Relaxed structures: R-3c Ti2O3(11-20) on R32 Ni3Se2(11-20)

3 cells of Ti2O3(11-20) on 5 of Ni3Se2(11-20), with [2-201] along [2-201]; the film is strained by +4.8% and −3.0% in the plane and −1.4% along its normal. The learned potential PET-MAD placed the film on the substrate, for up to three pairs of terminations. DFT then relaxed up to 6 Å on each side of the interface, with the rest of the substrate held and the rest of the film rigid, and the same atoms of each slab alone.

The interface (60 Ni, 90 O, 40 Se and 60 Ti atoms), relaxed in r2SCAN+rVV10:
250
Lattice="-4.2866 5.8904 0 -12.3766 -11.7809 0 0 0 38.4" pbc="T T F"
Se -13.434 -10.317 7.629
Se -11.406 -7.365 7.629
Se -13.53 -4.427 7.629
Se -9.341 -4.427 7.629
Se -5.15 -4.427 7.629
Se -11.502 -1.474 7.629
Se -7.312 -1.474 7.629
Se -3.123 -1.474 7.629
Se -5.247 1.464 7.629
Se -3.219 4.416 7.629
Ni -11.359 -9.559 8.4
Ni -13.482 -8.121 8.405
Ni -9.292 -8.121 8.405
Ni -11.456 -3.669 8.4
Ni -7.266 -3.669 8.4
Ni -9.389 -2.23 8.405
Ni -5.199 -2.23 8.405
Ni -7.362 2.221 8.4
Ni -3.172 2.221 8.4
Ni -5.295 3.66 8.405
Ni -16.657 -5.894 9.166
Ni -12.467 -5.894 9.166
Ni -8.277 -5.894 9.166
Ni -8.373 -0.004 9.166
Ni -4.184 -0.004 9.166
Se -11.321 -10.272 10.644
Se -13.526 -7.405 10.647
Se -9.336 -7.405 10.647
Se -11.418 -4.381 10.644
Se -7.228 -4.381 10.644
Se -9.433 -1.515 10.647
Se -5.243 -1.515 10.647
Se -7.324 1.509 10.644
Se -3.135 1.509 10.644
Se -5.339 4.376 10.647
Ni -15.613 -6.62 11.385
Ni -11.423 -6.62 11.385
Ni -7.233 -6.62 11.385
Ni -13.519 -5.164 11.385
Ni -9.329 -5.164 11.385
Ni -7.329 -0.729 11.385
Ni -3.139 -0.729 11.385
Ni -9.426 0.726 11.385
Ni -5.236 0.726 11.385
Ni -1.046 0.726 11.385
Ni -12.421 -8.837 12.143
Ni -12.518 -2.946 12.143
Ni -8.328 -2.946 12.143
Ni -4.138 -2.946 12.143
Ni -4.234 2.944 12.143
Se -15.531 -7.316 13.597
Se -11.358 -7.312 13.605
Se -13.583 -4.48 13.616
Se -9.356 -4.486 13.62
Se -5.222 -4.445 13.614
Se -11.458 -1.432 13.633
Se -7.288 -1.423 13.629
Se -3.086 -1.401 13.606
Se -5.277 1.412 13.619
Se -1.107 1.438 13.608
Ni -11.353 -9.555 14.339
Ni -13.459 -8.097 14.336
Ni -9.284 -8.099 14.314
Ni -11.457 -3.704 14.278
Ni -5.184 -2.196 14.32
Ni -7.36 2.219 14.337
Ni -3.185 2.228 14.35
Ni -5.286 3.681 14.281
Ni -7.284 -3.686 14.409
Ni -9.389 -2.239 14.366
Ni -12.337 -11.743 15.055
Ni -12.469 -5.888 15.125
Ni -8.432 0.02 15.095
Ni -8.286 -5.937 15.199
Ni -4.14 0.045 15.178
Se -11.267 -4.463 16.479
Se -5.36 4.435 16.455
Se -11.256 -10.245 16.602
Se -9.413 -7.456 16.596
Se -13.53 -7.383 16.563
Se -9.387 -1.559 16.631
Se -5.153 -1.546 16.551
Se -7.219 1.504 16.559
Se -3.098 1.596 16.646
Se -7.227 -4.475 16.688
Ni -7.294 -0.756 17.132
Ni -15.608 -6.544 17.318
Ni -9.372 0.739 17.394
Ni -0.993 0.751 17.366
Ni -11.503 -6.575 17.535
Ni -13.527 -5.195 17.526
Ni -3.038 -0.628 17.459
Ni -5.215 0.683 17.47
Ni -7.133 -6.725 17.561
Ni -9.294 -5.418 17.666
Ni -12.448 -3.033 17.771
Ni -3.928 -2.908 17.947
Ni -4.305 2.969 17.961
Ni -12.419 -8.929 18.067
Ni -6.462 -2.774 18.121
O -9.632 -4.152 19.082
O -13.672 -8.129 19.332
O -5.625 0.084 19.276
O -4.407 4.31 19.326
O -10.76 -8.662 19.397
O -2.568 -0.802 19.37
O -8.61 0.286 19.351
Ti -9.072 -7.469 19.606
O -12.555 -3.343 19.583
Ti -10.283 -0.742 19.643
Ti -11.301 -4.806 19.706
Ti -0.837 0.249 19.696
O -6.685 -4.916 19.791
Ti -14.219 -4.469 19.752
Ti -8.045 -3.61 19.794
Ti -7.107 -0.875 19.788
Ti -3.9 0.58 19.777
Ti -6.167 3.308 19.759
Ti -12.063 -7.341 19.927
Ti -5.038 -3.778 19.898
Ti -2.931 3.166 19.952
O -8.881 -1.957 20.589
O -10.345 -6.334 20.715
O -2.143 1.443 20.687
O -11.621 -10.98 20.809
O -12.99 -5.711 20.752
O -4.788 2.154 20.8
O -7.512 -7.083 20.872
O -3.365 -3.154 20.949
O -6.195 -2.434 20.867
O -1.32 -1.145 21.605
O -4.191 -0.439 21.647
O -9.573 -9.053 21.705
O -12.447 -8.32 21.729
O -15.059 -7.665 21.693
O -8.337 -4.395 21.701
O -10.933 -3.789 21.669
O -6.809 0.134 21.706
O -5.322 -5.018 21.816
Ti -11.197 -9.645 22.447
Ti -7.019 -5.678 22.395
Ti -10.041 -5.4 22.438
Ti -9.241 -2.764 22.431
Ti -12.223 -2.513 22.407
Ti -2.952 -1.732 22.439
Ti -5.084 1.175 22.432
Ti -1.783 2.45 22.428
Ti -3.988 5.385 22.425
Ti -13.368 -6.684 22.457
Ti -5.896 -1.467 22.465
Ti -8.005 1.45 22.513
O -12.908 -10.626 23.248
O -8.768 -6.696 23.234
O -10.486 -1.473 23.226
O -14.641 -5.419 23.27
O -4.606 -2.737 23.295
O -6.32 2.483 23.272
O -11.697 -6.046 23.374
O -7.578 -2.099 23.378
O -3.435 1.813 23.372
O -13.756 -8.021 24.018
O -9.63 -4.077 23.995
O -5.494 -0.131 24.014
O -10.851 -8.66 24.166
O -6.723 -4.73 24.158
O -12.535 -3.434 24.162
O -2.592 -0.794 24.161
O -8.396 0.497 24.217
O -4.291 4.421 24.158
Ti -12.105 -7.327 24.92
Ti -11.277 -4.757 24.922
Ti -7.98 -3.4 24.92
Ti -7.151 -0.83 24.922
Ti -3.854 0.527 24.92
Ti -3.026 3.097 24.922
Ti -9.133 -7.703 25.005
Ti -14.247 -4.381 25.005
Ti -5.007 -3.775 25.005
Ti -10.122 -0.454 25.005
Ti -0.882 0.151 25.005
Ti -5.996 3.473 25.005
O -10.4 -6.375 25.764
O -12.982 -5.711 25.763
O -6.274 -2.449 25.764
O -8.857 -1.784 25.763
O -2.149 1.479 25.764
O -4.731 2.143 25.763
O -11.611 -10.948 25.879
O -7.486 -7.021 25.879
O -3.36 -3.094 25.879
O -9.546 -8.99 26.565
O -12.432 -8.351 26.624
O -15.075 -7.651 26.621
O -5.421 -5.063 26.565
O -8.307 -4.424 26.624
O -10.95 -3.724 26.621
O -1.295 -1.136 26.565
O -4.181 -0.497 26.624
O -6.824 0.203 26.621
Ti -11.203 -9.661 27.43
Ti -16.306 -6.35 27.432
Ti -7.078 -5.734 27.43
Ti -12.181 -2.423 27.432
Ti -2.952 -1.807 27.43
Ti -8.055 1.504 27.432
Ti -14.12 -9.237 27.458
Ti -13.387 -6.768 27.457
Ti -9.995 -5.31 27.458
Ti -9.262 -2.841 27.457
Ti -5.869 -1.383 27.458
Ti -5.136 1.086 27.457
O -12.911 -10.628 28.281
O -8.785 -6.701 28.281
O -11.692 -6.034 28.288
O -14.598 -5.381 28.282
O -4.66 -2.774 28.281
O -7.567 -2.107 28.288
O -10.473 -1.454 28.282
O -3.441 1.82 28.288
O -6.347 2.473 28.282
O -13.75 -8.006 29.113
O -9.624 -4.079 29.113
O -5.499 -0.152 29.113
O -10.819 -8.677 29.27
O -6.694 -4.75 29.27
O -12.559 -3.4 29.273
O -2.568 -0.822 29.27
O -8.434 0.527 29.273
O -4.308 4.454 29.273
Ti -12.062 -7.25 29.763
Ti -11.315 -4.824 29.768
Ti -7.936 -3.323 29.763
Ti -7.19 -0.897 29.768
Ti -3.811 0.604 29.763
Ti -3.064 3.03 29.768
Ti -9.048 -7.52 30.012
Ti -14.334 -4.558 30.011
Ti -4.923 -3.593 30.012
Ti -10.208 -0.631 30.011
Ti -0.797 0.334 30.012
Ti -6.083 3.296 30.011
O -10.411 -6.407 30.649
O -6.285 -2.48 30.649
O -2.16 1.447 30.649
O -12.969 -5.67 30.651
O -8.844 -1.743 30.651
O -4.718 2.184 30.651
O -11.608 -10.949 30.845
O -7.483 -7.022 30.845
O -3.357 -3.096 30.845

The strained slab of R-3c Ti2O3(11-20) alone (90 O and 60 Ti atoms), relaxed in r2SCAN+rVV10:
150
Lattice="-4.2866 5.8904 0 -12.3766 -11.7809 0 0 0 25.6" pbc="T T F"
O -13.724 -7.992 6.898
O -9.599 -4.063 6.898
O -5.473 -0.138 6.898
O -10.787 -8.583 7.032
O -6.662 -4.656 7.032
O -12.536 -3.473 7.032
O -2.536 -0.73 7.032
O -8.41 0.454 7.031
O -4.285 4.381 7.031
Ti -12.14 -7.446 7.664
Ti -11.182 -4.61 7.663
Ti -8.014 -3.517 7.663
Ti -7.057 -0.684 7.663
Ti -3.889 0.408 7.663
Ti -2.932 3.243 7.663
Ti -9.135 -7.788 7.92
Ti -14.187 -4.268 7.918
Ti -5.01 -3.862 7.918
Ti -10.061 -0.34 7.918
Ti -0.884 0.065 7.919
Ti -5.936 3.586 7.918
O -10.345 -6.37 8.524
O -12.978 -5.685 8.524
O -6.22 -2.443 8.524
O -8.852 -1.758 8.524
O -2.094 1.483 8.524
O -4.726 2.168 8.524
O -11.581 -10.937 8.711
O -7.455 -7.009 8.711
O -3.33 -3.083 8.711
O -9.519 -8.974 9.436
O -12.418 -8.299 9.444
O -15.031 -7.683 9.444
O -5.393 -5.047 9.436
O -8.292 -4.372 9.445
O -10.906 -3.756 9.444
O -1.268 -1.12 9.436
O -4.167 -0.445 9.444
O -6.78 0.171 9.445
Ti -14.143 -9.291 10.241
Ti -13.306 -6.692 10.242
Ti -10.018 -5.363 10.241
Ti -9.181 -2.765 10.243
Ti -5.892 -1.436 10.242
Ti -5.055 1.162 10.243
Ti -11.247 -9.659 10.312
Ti -16.203 -6.325 10.311
Ti -7.121 -5.731 10.311
Ti -12.078 -2.397 10.311
Ti -2.996 -1.805 10.312
Ti -7.952 1.529 10.311
O -12.915 -10.627 11.092
O -8.79 -6.7 11.091
O -14.534 -5.356 11.092
O -4.664 -2.773 11.092
O -10.408 -1.429 11.092
O -6.283 2.498 11.092
O -11.662 -6.027 11.199
O -7.536 -2.1 11.199
O -3.411 1.826 11.199
O -13.725 -7.992 11.824
O -9.599 -4.065 11.823
O -5.474 -0.138 11.823
O -10.826 -8.651 12.012
O -6.7 -4.724 12.012
O -12.498 -3.405 12.012
O -2.575 -0.797 12.012
O -8.372 0.522 12.012
O -4.247 4.449 12.012
Ti -9.104 -7.689 12.841
Ti -12.076 -7.313 12.755
Ti -11.248 -4.743 12.758
Ti -14.218 -4.367 12.841
Ti -4.978 -3.762 12.841
Ti -7.951 -3.386 12.755
Ti -7.122 -0.816 12.758
Ti -10.093 -0.44 12.841
Ti -0.853 0.165 12.841
Ti -3.825 0.541 12.755
Ti -2.997 3.111 12.758
Ti -5.967 3.487 12.841
O -10.371 -6.362 13.599
O -12.953 -5.697 13.598
O -6.245 -2.435 13.599
O -8.828 -1.77 13.598
O -2.12 1.492 13.599
O -4.702 2.157 13.598
O -11.582 -10.934 13.714
O -7.457 -7.007 13.714
O -3.331 -3.08 13.714
O -9.517 -8.976 14.4
O -5.392 -5.049 14.4
O -1.266 -1.122 14.4
O -12.403 -8.337 14.46
O -15.046 -7.637 14.456
O -8.278 -4.41 14.46
O -10.921 -3.71 14.456
O -4.152 -0.483 14.46
O -6.795 0.217 14.456
Ti -11.174 -9.647 15.266
Ti -14.091 -9.223 15.293
Ti -13.358 -6.754 15.293
Ti -16.277 -6.336 15.268
Ti -7.049 -5.72 15.266
Ti -9.966 -5.296 15.293
Ti -9.233 -2.827 15.293
Ti -12.152 -2.409 15.268
Ti -2.923 -1.793 15.266
Ti -5.84 -1.369 15.293
Ti -5.107 1.1 15.293
Ti -8.026 1.518 15.268
O -12.882 -10.615 16.116
O -8.756 -6.688 16.116
O -11.663 -6.021 16.123
O -14.569 -5.367 16.117
O -4.631 -2.761 16.116
O -7.538 -2.094 16.123
O -10.444 -1.44 16.117
O -3.412 1.833 16.123
O -6.318 2.487 16.117
O -13.721 -7.992 16.948
O -9.595 -4.065 16.948
O -5.47 -0.138 16.948
O -10.79 -8.663 17.105
O -6.665 -4.736 17.105
O -12.53 -3.386 17.108
O -2.539 -0.809 17.105
O -8.405 0.541 17.108
O -4.279 4.468 17.108
Ti -12.033 -7.236 17.599
Ti -11.286 -4.81 17.604
Ti -7.907 -3.309 17.599
Ti -7.161 -0.883 17.604
Ti -3.782 0.618 17.599
Ti -3.035 3.044 17.604
Ti -9.02 -7.506 17.847
Ti -14.305 -4.544 17.846
Ti -4.894 -3.579 17.847
Ti -10.18 -0.617 17.846
Ti -0.768 0.348 17.847
Ti -6.054 3.31 17.846
O -10.382 -6.393 18.484
O -12.94 -5.656 18.486
O -6.256 -2.466 18.484
O -8.815 -1.729 18.486
O -2.131 1.461 18.484
O -4.689 2.198 18.486
O -11.579 -10.936 18.68
O -7.454 -7.009 18.68
O -3.328 -3.082 18.68

The interface (60 Ni, 90 O, 40 Se and 60 Ti atoms), relaxed in r2SCAN+rVV10:
250
Lattice="-4.2866 5.8904 0 -12.3766 -11.7809 0 0 0 38.4" pbc="T T F"
Ni -12.424 -8.834 7.121
Ni -12.521 -2.943 7.121
Ni -8.331 -2.943 7.121
Ni -4.141 -2.943 7.121
Ni -4.237 2.947 7.121
Se -15.552 -7.326 8.389
Se -11.362 -7.326 8.389
Se -13.578 -4.46 8.385
Se -9.388 -4.46 8.385
Se -5.198 -4.46 8.385
Se -11.459 -1.436 8.389
Se -7.269 -1.436 8.389
Se -3.079 -1.436 8.389
Se -5.294 1.43 8.385
Se -1.104 1.43 8.385
Ni -11.366 -9.564 9.19
Ni -13.478 -8.111 9.193
Ni -9.288 -8.111 9.193
Ni -11.462 -3.673 9.19
Ni -7.272 -3.673 9.19
Ni -9.384 -2.22 9.193
Ni -5.194 -2.22 9.193
Ni -7.369 2.217 9.19
Ni -3.179 2.217 9.19
Ni -5.291 3.67 9.193
Ni -12.47 -5.892 9.898
Ni -8.28 -5.892 9.898
Ni -8.377 -0.002 9.898
Ni -4.187 -0.002 9.898
Ni -4.283 5.889 9.898
Se -11.316 -10.265 11.397
Se -13.535 -7.408 11.399
Se -9.345 -7.408 11.399
Se -11.413 -4.374 11.397
Se -7.223 -4.374 11.397
Se -9.442 -1.517 11.399
Se -5.252 -1.517 11.399
Se -7.32 1.516 11.397
Se -3.13 1.516 11.397
Se -5.348 4.373 11.399
Ni -15.617 -6.619 12.125
Ni -11.427 -6.619 12.125
Ni -7.237 -6.619 12.125
Ni -13.52 -5.162 12.125
Ni -9.33 -5.162 12.125
Ni -7.334 -0.729 12.125
Ni -3.144 -0.729 12.125
Ni -9.427 0.729 12.125
Ni -5.237 0.729 12.125
Ni -1.047 0.729 12.125
Ni -12.425 -8.836 12.889
Ni -12.521 -2.945 12.889
Ni -8.332 -2.945 12.889
Ni -4.142 -2.945 12.889
Ni -4.238 2.945 12.889
Se -9.422 -4.459 14.338
Se -3.043 -1.477 14.341
Se -5.305 1.38 14.34
Se -15.573 -7.304 14.351
Se -11.358 -7.32 14.363
Se -5.206 -4.496 14.36
Se -13.618 -4.449 14.381
Se -11.445 -1.433 14.35
Se -7.277 -1.422 14.377
Se -1.053 1.395 14.382
Ni -13.479 -8.109 15.037
Ni -7.293 -3.687 15.039
Ni -3.169 2.196 15.045
Ni -9.285 -8.096 15.093
Ni -11.475 -3.676 15.098
Ni -5.204 -2.26 15.106
Ni -9.381 -2.212 15.119
Ni -7.389 2.18 15.109
Ni -5.272 3.591 15.126
Ni -11.386 -9.563 15.214
Ni -12.464 -5.853 15.847
Ni -8.296 -5.879 15.805
Ni -4.175 -0.107 15.79
Ni -8.397 -0.011 15.922
Ni -4.309 5.849 15.902
Se -13.606 -7.336 17.181
Se -3.076 1.369 17.191
Se -9.332 -7.32 17.283
Se -7.414 -4.288 17.264
Se -7.216 1.452 17.333
Se -11.499 -4.271 17.384
Se -5.245 -1.753 17.4
Se -9.477 -1.487 17.422
Se -5.142 4.138 17.396
Se -11.491 -9.936 17.898
Ni -3.064 -1.082 17.868
Ni -15.564 -6.455 17.996
Ni -13.622 -4.976 17.994
Ni -5.093 0.485 17.985
Ni -1.106 0.537 18.014
Ni -7.315 -6.437 18.149
Ni -9.459 -5.158 18.088
Ni -7.292 -0.77 18.172
Ni -9.44 0.671 18.232
Ni -11.621 -6.415 18.252
O -5.403 -3.965 19.652
Ti -3.759 -3.094 19.678
O -4.494 0.695 19.848
O -9.409 -8.239 19.865
O -12.373 -7.3 19.873
O -15.01 -6.718 19.888
O -10.794 -2.708 19.943
O -1.458 0.318 19.899
O -8.355 -3.336 20
Ti -9.128 -1.564 20.066
O -6.945 1.354 20.129
Ti -7.001 -4.669 20.209
Ti -11.121 -8.68 20.311
Ti -7.914 -7.405 20.34
Ti -13.248 -5.618 20.299
Ti -9.99 -4.42 20.273
Ti -3.05 -0.48 20.345
Ti -6.174 -0.402 20.3
Ti -12.03 -11.245 20.359
Ti -14.12 -8.225 20.714
Ti -5.273 2.201 20.823
O -4.744 -1.734 21.008
O -6.412 3.725 21.052
O -8.767 -5.728 21.202
O -10.393 -0.373 21.192
O -12.816 -9.545 21.292
O -14.59 -4.443 21.265
O -11.66 -4.979 21.359
O -7.674 -1.104 21.401
O -3.442 2.821 21.364
O -13.685 -6.908 22.081
O -6.742 -3.735 22.129
O -10.829 -7.655 22.163
O -9.631 -3.152 22.235
O -12.494 -2.375 22.24
O -2.684 0.245 22.237
O -5.614 0.833 22.163
O -4.309 5.474 22.16
O -8.417 1.551 22.318
Ti -5.026 -2.712 22.78
Ti -9.964 -9.293 22.937
Ti -9.137 -6.654 22.939
Ti -5.815 -5.345 22.9
Ti -8.008 -2.487 22.923
Ti -1.762 -1.386 22.897
Ti -3.05 4.166 22.906
Ti -12.051 -6.342 22.965
Ti -11.272 -3.699 22.953
Ti -7.27 0.211 22.99
Ti -0.912 1.195 22.961
Ti -3.907 1.583 22.954
O -6.278 -1.446 23.73
O -10.401 -5.375 23.773
O -12.986 -4.7 23.757
O -8.908 -0.817 23.762
O -2.158 2.542 23.769
O -4.783 3.204 23.804
O -11.623 -9.929 23.877
O -7.488 -5.991 23.878
O -3.399 -2.069 23.853
O -9.57 -7.978 24.503
O -5.466 -4.027 24.496
O -1.331 -0.11 24.504
O -12.471 -7.313 24.667
O -15.072 -6.646 24.674
O -8.347 -3.392 24.676
O -10.956 -2.73 24.681
O -4.237 0.546 24.691
O -6.846 1.185 24.692
Ti -12.053 -11.216 25.417
Ti -11.224 -8.646 25.419
Ti -7.927 -7.289 25.417
Ti -7.099 -4.719 25.419
Ti -3.802 -3.362 25.417
Ti -2.973 -0.792 25.419
Ti -14.195 -8.27 25.502
Ti -13.367 -5.702 25.502
Ti -10.069 -4.343 25.502
Ti -9.241 -1.774 25.502
Ti -5.944 -0.416 25.502
Ti -5.116 2.152 25.502
O -12.93 -9.6 26.259
O -8.804 -5.673 26.259
O -14.634 -4.374 26.26
O -4.679 -1.746 26.259
O -10.508 -0.448 26.26
O -6.383 3.48 26.26
O -11.72 -5.02 26.376
O -7.594 -1.093 26.376
O -3.469 2.834 26.376
O -10.897 -7.613 27.118
O -13.78 -6.989 27.061
O -6.772 -3.687 27.118
O -9.655 -3.062 27.061
O -12.541 -2.423 27.121
O -2.646 0.24 27.118
O -5.529 0.865 27.061
O -8.415 1.504 27.121
O -4.29 5.431 27.121
Ti -12.128 -6.312 27.929
Ti -11.312 -3.733 27.927
Ti -8.003 -2.385 27.929
Ti -7.186 0.194 27.927
Ti -3.877 1.542 27.929
Ti -3.061 4.121 27.927
Ti -9.942 -9.2 27.955
Ti -9.209 -6.731 27.954
Ti -5.817 -5.273 27.955
Ti -5.084 -2.804 27.954
Ti -1.691 -1.346 27.955
Ti -0.958 1.123 27.954
O -11.64 -9.924 28.785
O -7.514 -5.997 28.785
O -10.42 -5.343 28.778
O -13.019 -4.7 28.777
O -3.389 -2.07 28.785
O -6.295 -1.416 28.778
O -8.894 -0.773 28.777
O -2.169 2.511 28.778
O -4.768 3.154 28.777
O -9.572 -7.968 29.609
O -5.446 -4.041 29.609
O -1.321 -0.114 29.609
O -12.507 -7.289 29.77
O -15.053 -6.675 29.767
O -8.381 -3.362 29.77
O -10.928 -2.748 29.767
O -4.255 0.565 29.77
O -6.802 1.179 29.767
Ti -12.009 -11.139 30.26
Ti -11.263 -8.713 30.265
Ti -7.884 -7.212 30.26
Ti -7.137 -4.786 30.265
Ti -3.758 -3.285 30.26
Ti -3.011 -0.859 30.265
Ti -14.281 -8.447 30.508
Ti -13.282 -5.519 30.509
Ti -10.156 -4.52 30.508
Ti -9.157 -1.592 30.509
Ti -6.03 -0.594 30.508
Ti -5.031 2.335 30.509
O -12.917 -9.559 31.147
O -8.791 -5.632 31.147
O -14.645 -4.405 31.145
O -4.666 -1.705 31.147
O -10.519 -0.479 31.145
O -6.394 3.448 31.145
O -11.717 -5.021 31.342
O -7.591 -1.094 31.342
O -3.466 2.833 31.342
